Relaxed surfaces of HgTiTeO6 (P312)

Miller indices refer to the conventional cell with roughly a = 5.2 Å, c = 5.0 Å. A slab's termination, or an adsorbate's site, needn't be the most stable one. Unless it was free, the lattice is the bulk crystal's, which may come from another functional.

A (0001) slab with H2O added as an adsorbate (2 H, 8 Hg, 49 O, 8 Te and 8 Ti atoms), relaxed in r2SCAN with the first 22 atoms held:
75
Lattice="5.196 8.9998 0 -5.196 8.9998 0 0 0 24.5013" pbc="T T F"
Hg -0.008 9.004 6.866
Hg 5.186 9.003 6.864
O 1.023 7.202 7.397
O -2.087 9.017 7.385
O 3.109 9.018 7.384
O -4.107 10.772 7.395
O 1.09 10.773 7.394
O 1.023 16.203 7.396
O -1.558 2.712 7.455
O 0.62 4.525 7.462
O -1.563 6.281 7.455
O -1.558 11.711 7.456
O 0.619 13.525 7.462
O -1.563 15.283 7.455
Ti 0.004 3.068 8.442
Ti 0.004 12.069 8.442
Te -0.011 5.971 8.498
Te -0.011 14.972 8.498
Ti -2.565 7.435 8.581
Ti 2.63 7.436 8.583
Te -2.557 10.529 8.559
Te 2.639 10.53 8.558
O -3.274 9.024 9.529
O 1.922 9.027 9.537
O -0.672 4.536 9.603
O 1.593 6.172 9.573
O -0.892 7.353 9.567
O -0.94 10.605 9.587
O 4.255 10.602 9.584
O -3.538 11.807 9.581
O 1.659 11.805 9.584
O -0.673 13.535 9.6
O 1.598 15.16 9.569
O -0.897 16.345 9.575
Hg 0.014 0.033 11.027
Hg 0.042 9.001 11.032
Hg -2.587 13.509 10.963
Hg 2.589 13.496 10.982
O -1.577 6.188 12.349
O 0.747 4.558 12.447
O 3.289 9.047 12.428
O -1.886 9.053 12.379
O -4.153 10.682 12.43
O 3.549 11.836 12.392
O -1.674 11.863 12.436
O 0.654 13.537 12.415
O -1.654 15.127 12.45
O 0.939 16.336 12.36
O 0.967 7.36 12.471
O 1.047 10.696 12.474
Ti 0.002 2.981 13.413
Te -0.012 6.036 13.44
Ti -0.015 11.967 13.414
Te -0.008 15.045 13.425
Ti -2.602 7.542 13.461
Te -2.555 10.468 13.504
Te 2.666 10.507 13.515
Ti 2.626 7.6 13.614
O -0.535 4.526 14.528
O -3.168 8.996 14.515
O -0.998 10.792 14.544
O 1.582 15.232 14.481
O -0.989 1.822 14.56
O 1.517 6.297 14.645
O -1.046 7.184 14.581
O 2.035 9.081 14.585
O -3.59 11.699 14.613
O 1.649 11.799 14.597
O -0.471 13.537 14.618
O -0.985 16.229 14.561
Hg -2.565 13.517 15.083
Hg 2.565 13.365 15.574
H -1.416 6.553 15.984
O -1.851 6.037 16.754
H -2.605 6.589 16.999

A (0001) slab with H2O added as an adsorbate (2 H, 8 Hg, 49 O, 8 Te and 8 Ti atoms), relaxed in r2SCAN with the first 22 atoms held:
75
Lattice="5.196 8.9998 0 -5.196 8.9998 0 0 0 24.5013" pbc="T T F"
Hg -0.008 9.004 6.866
Hg 5.186 9.003 6.864
O 1.023 7.202 7.397
O -2.087 9.017 7.385
O 3.109 9.018 7.384
O -4.107 10.772 7.395
O 1.09 10.773 7.394
O 1.023 16.203 7.396
O -1.558 2.712 7.455
O 0.62 4.525 7.462
O -1.563 6.281 7.455
O -1.558 11.711 7.456
O 0.619 13.525 7.462
O -1.563 15.283 7.455
Ti 0.004 3.068 8.442
Ti 0.004 12.069 8.442
Te -0.011 5.971 8.498
Te -0.011 14.972 8.498
Ti -2.565 7.435 8.581
Ti 2.63 7.436 8.583
Te -2.557 10.529 8.559
Te 2.639 10.53 8.558
O -3.266 9.022 9.532
O 1.92 9.021 9.529
O -0.666 4.536 9.601
O 1.593 6.171 9.572
O -0.893 7.346 9.581
O -0.941 10.599 9.582
O 4.251 10.604 9.583
O -3.53 11.817 9.587
O 1.655 11.805 9.583
O -0.68 13.538 9.6
O 1.594 15.168 9.57
O -0.891 16.356 9.571
Hg -2.572 4.473 10.958
Hg 2.565 4.489 10.993
Hg 0.005 8.961 11.033
Hg -0.003 17.927 11.029
O -1.628 15.112 12.343
O 0.608 4.448 12.417
O 3.231 8.974 12.392
O -4.237 10.547 12.374
O 0.945 10.588 12.434
O -1.674 11.674 12.398
O 3.452 11.778 12.418
O 0.694 13.486 12.394
O -1.665 6.054 12.461
O 0.935 7.223 12.46
O -1.893 8.959 12.483
O 0.968 16.254 12.462
Ti -0.045 11.992 13.323
Ti -0.033 2.855 13.421
Te -0.059 14.976 13.438
Te -0.033 5.93 13.458
Te -2.658 10.401 13.481
Te 2.569 10.412 13.487
Ti -2.592 7.482 13.643
Ti 2.596 7.507 13.554
O 1.958 8.958 14.534
O 4.119 10.726 14.54
O -3.621 11.697 14.469
O -0.608 13.455 14.466
O -1.048 16.163 14.542
O -0.509 4.43 14.631
O 1.579 6.1 14.579
O -1.012 7.108 14.6
O -3.22 8.974 14.582
O 1.509 11.65 14.572
O 1.487 15.182 14.638
O -1.088 10.758 14.651
Hg 2.606 13.405 15.111
H -1.369 11.169 15.528
Hg 2.4 4.648 15.782
O -1.961 12.138 16.826
H -1.252 12.499 17.368

A (0001) slab with NH3 added as an adsorbate (3 H, 8 Hg, 1 N, 48 O, 8 Te and 8 Ti atoms), relaxed in r2SCAN with the first 22 atoms held:
76
Lattice="5.196 8.9998 0 -5.196 8.9998 0 0 0 24.5013" pbc="T T F"
Hg -0.008 9.004 6.866
Hg 5.186 9.003 6.864
O 1.023 7.202 7.397
O -2.087 9.017 7.385
O 3.109 9.018 7.384
O -4.107 10.772 7.395
O 1.09 10.773 7.394
O 1.023 16.203 7.396
O -1.558 2.712 7.455
O 0.62 4.525 7.462
O -1.563 6.281 7.455
O -1.558 11.711 7.456
O 0.619 13.525 7.462
O -1.563 15.283 7.455
Ti 0.004 3.068 8.442
Ti 0.004 12.069 8.442
Te -0.011 5.971 8.498
Te -0.011 14.972 8.498
Ti -2.565 7.435 8.581
Ti 2.63 7.436 8.583
Te -2.557 10.529 8.559
Te 2.639 10.53 8.558
O -3.272 9.023 9.529
O 1.921 9.027 9.537
O -0.67 4.535 9.604
O 1.592 6.172 9.573
O -0.891 7.352 9.566
O -0.94 10.605 9.587
O 4.256 10.6 9.584
O -3.539 11.805 9.581
O 1.66 11.807 9.584
O -0.674 13.535 9.6
O 1.598 15.16 9.568
O -0.897 16.345 9.574
Hg -2.596 4.5 10.982
Hg -5.168 9.033 11.027
Hg 0.041 8.995 11.03
Hg -2.586 13.514 10.958
O -1.562 6.188 12.335
O -1.634 2.829 12.392
O 0.765 4.558 12.443
O 3.307 9.044 12.434
O -1.884 9.061 12.371
O -4.149 10.69 12.435
O -1.669 11.87 12.431
O 0.666 13.538 12.405
O 0.957 16.341 12.355
O 0.996 7.353 12.462
O 1.06 10.691 12.475
O -1.635 15.127 12.457
Ti 0.005 2.992 13.424
Te 0 6.038 13.429
Ti -0.005 11.97 13.391
Te 0.019 15.053 13.421
Ti -2.575 7.541 13.477
Te -2.551 10.47 13.5
Te 2.679 10.503 13.514
Ti 2.644 7.594 13.613
O -0.534 4.537 14.518
O -3.585 6.224 14.473
O -3.155 8.999 14.519
O -0.992 10.802 14.537
O -0.986 1.829 14.573
O -1.013 7.211 14.551
O 2.048 9.08 14.588
O -3.583 11.699 14.62
O 1.658 11.805 14.585
O -0.441 13.539 14.615
O -0.965 16.229 14.565
O 1.525 6.299 14.651
Hg -2.537 13.516 15.026
Hg 2.519 13.298 15.659
H -1.46 6.489 16.079
N -1.896 5.895 16.823
H -2.626 6.431 17.277
H -1.192 5.626 17.499

A (0001) slab with NH3 added as an adsorbate (3 H, 8 Hg, 1 N, 48 O, 8 Te and 8 Ti atoms), relaxed in r2SCAN with the first 22 atoms held:
76
Lattice="5.196 8.9998 0 -5.196 8.9998 0 0 0 24.5013" pbc="T T F"
Hg -0.008 9.004 6.866
Hg 5.186 9.003 6.864
O 1.023 7.202 7.397
O -2.087 9.017 7.385
O 3.109 9.018 7.384
O -4.107 10.772 7.395
O 1.09 10.773 7.394
O 1.023 16.203 7.396
O -1.558 2.712 7.455
O 0.62 4.525 7.462
O -1.563 6.281 7.455
O -1.558 11.711 7.456
O 0.619 13.525 7.462
O -1.563 15.283 7.455
Ti 0.004 3.068 8.442
Ti 0.004 12.069 8.442
Te -0.011 5.971 8.498
Te -0.011 14.972 8.498
Ti -2.565 7.435 8.581
Ti 2.63 7.436 8.583
Te -2.557 10.529 8.559
Te 2.639 10.53 8.558
O -3.273 9.023 9.528
O 1.921 9.027 9.536
O -0.67 4.536 9.604
O 1.592 6.172 9.574
O -0.891 7.352 9.567
O -0.94 10.604 9.587
O 4.255 10.601 9.584
O -3.539 11.805 9.582
O 1.66 11.807 9.585
O -0.674 13.535 9.6
O 1.598 15.161 9.568
O -0.897 16.345 9.575
Hg 0.018 0.033 11.027
Hg 2.597 4.512 10.959
Hg 0.031 8.99 11.034
Hg 2.593 13.498 10.982
O -1.585 6.184 12.339
O 3.286 9.036 12.435
O -1.906 9.055 12.374
O -4.17 10.684 12.44
O 3.544 11.823 12.393
O -1.69 11.864 12.431
O 0.645 13.533 12.404
O 0.933 16.338 12.357
O 0.741 4.553 12.452
O 0.97 7.347 12.47
O 1.04 10.685 12.47
O -1.659 15.12 12.457
Ti -0.016 2.987 13.429
Te -0.026 6.031 13.439
Ti -0.024 11.965 13.386
Te -0.004 15.047 13.421
Ti -2.598 7.537 13.479
Te -2.57 10.465 13.503
Te 2.66 10.497 13.512
Ti 2.619 7.589 13.615
O -0.562 4.529 14.527
O -3.174 8.995 14.524
O -1.01 10.799 14.536
O 1.586 15.219 14.474
O -1.008 1.822 14.575
O -1.041 7.203 14.561
O 2.025 9.074 14.588
O -3.602 11.695 14.623
O 1.638 11.796 14.581
O -0.46 13.531 14.615
O -0.99 16.219 14.566
O 1.503 6.292 14.656
Hg -2.555 13.513 15.028
Hg 2.49 13.293 15.658
H -1.498 6.483 16.108
N -1.973 5.905 16.837
H -2.733 6.451 17.226
H -1.318 5.656 17.567

A (0001) slab (8 Hg, 48 O, 8 Te and 8 Ti atoms), relaxed in r2SCAN with the first 22 atoms held:
72
Lattice="5.196 8.9998 0 -5.196 8.9998 0 0 0 24.5013" pbc="T T F"
Hg -0.008 9.004 6.866
Hg 5.186 9.003 6.864
O 1.023 7.202 7.397
O -2.087 9.017 7.385
O 3.109 9.018 7.384
O -4.107 10.772 7.395
O 1.09 10.773 7.394
O 1.023 16.203 7.396
O -1.558 2.712 7.455
O 0.62 4.525 7.462
O -1.563 6.281 7.455
O -1.558 11.711 7.456
O 0.619 13.525 7.462
O -1.563 15.283 7.455
Ti 0.004 3.068 8.442
Ti 0.004 12.069 8.442
Te -0.011 5.971 8.498
Te -0.011 14.972 8.498
Ti -2.565 7.435 8.581
Ti 2.63 7.436 8.583
Te -2.557 10.529 8.559
Te 2.639 10.53 8.558
O -3.275 9.024 9.53
O 1.921 9.025 9.529
O -0.666 4.536 9.603
O 1.595 6.166 9.571
O -0.894 7.348 9.573
O -0.942 10.603 9.587
O 4.253 10.603 9.587
O -3.537 11.808 9.583
O 1.659 11.809 9.582
O -0.666 13.536 9.602
O 1.595 15.166 9.571
O -0.894 16.349 9.573
Hg 2.58 4.498 10.967
Hg -5.184 8.998 11.033
Hg 0.011 8.998 11.033
Hg 2.58 13.499 10.966
O -1.662 6.108 12.413
O 0.933 7.313 12.414
O -1.94 9.041 12.396
O 3.256 9.041 12.396
O -4.202 10.67 12.428
O 0.994 10.67 12.428
O -1.712 11.853 12.425
O 3.484 11.853 12.424
O -1.662 15.108 12.412
O 0.933 16.313 12.415
O 0.67 4.53 12.469
O 0.67 13.529 12.47
Ti -0.04 2.941 13.415
Te -0.047 6.034 13.44
Ti -0.04 11.941 13.416
Te -0.047 15.034 13.44
Te -2.594 10.476 13.502
Te 2.602 10.476 13.501
Ti -2.608 7.573 13.558
Ti 2.588 7.573 13.558
O -1.045 7.218 14.543
O 4.151 7.219 14.543
O -3.224 9.029 14.538
O 1.972 9.029 14.537
O -1.044 10.789 14.545
O 4.152 10.789 14.544
O -0.519 4.523 14.614
O 1.503 6.276 14.603
O -3.631 11.707 14.601
O 1.565 11.706 14.602
O -0.518 13.523 14.615
O 1.503 15.276 14.603
Hg -2.596 4.506 15.133
Hg 2.601 4.506 15.134
